Relaxed surfaces of LuFe2Si2 (I4/mmm)

Miller indices refer to the conventional cell with roughly a = 3.9 Å, c = 9.8 Å. A slab's termination, or an adsorbate's site, needn't be the most stable one. Unless it was free, the lattice is the bulk crystal's, which may come from another functional.

A (001) slab with N added as an adsorbate (8 Fe, 4 Lu, 1 N and 8 Si atoms), relaxed in RPBE with the first 13 atoms held:
21
Lattice="5.5604 0 0 0 5.5604 0 0 0 24.8236" pbc="T T F"
Lu 0 0 6.857
Si 2.78 0 7.626
Si 0 2.78 7.626
Fe 1.429 1.429 8.772
Fe 4.131 1.429 8.772
Fe 1.429 4.131 8.772
Fe 4.131 4.131 8.772
Si 0 0 9.851
Si 2.78 2.78 9.988
Lu 2.78 0 11.162
Lu 0 2.78 11.162
Si 0 0 12.335
Si 2.78 2.78 12.473
Fe 1.35 1.373 13.55
Fe 4.203 1.364 13.508
Fe 4.202 4.197 13.508
Fe 1.349 4.188 13.55
Si 2.774 0 14.607
Si 5.555 2.78 14.773
Lu 2.928 2.78 15.795
N 4.944 2.781 16.357

A (001) slab (8 Fe, 4 Lu and 8 Si atoms), relaxed in RPBE with the first 13 atoms held:
20
Lattice="5.5604 0 0 0 5.5604 0 0 0 24.8236" pbc="T T F"
Lu 0 0 6.857
Si 2.78 0 7.626
Si 0 2.78 7.626
Fe 1.429 1.429 8.772
Fe 4.131 1.429 8.772
Fe 1.429 4.131 8.772
Fe 4.131 4.131 8.772
Si 0 0 9.851
Si 2.78 2.78 9.988
Lu 2.78 0 11.162
Lu 0 2.78 11.162
Si 0 0 12.335
Si 2.78 2.78 12.473
Fe 1.351 1.351 13.552
Fe 4.21 1.351 13.552
Fe 1.351 4.21 13.552
Fe 4.21 4.21 13.552
Si 2.78 0 14.698
Si 0 2.78 14.697
Lu 2.78 2.78 15.467
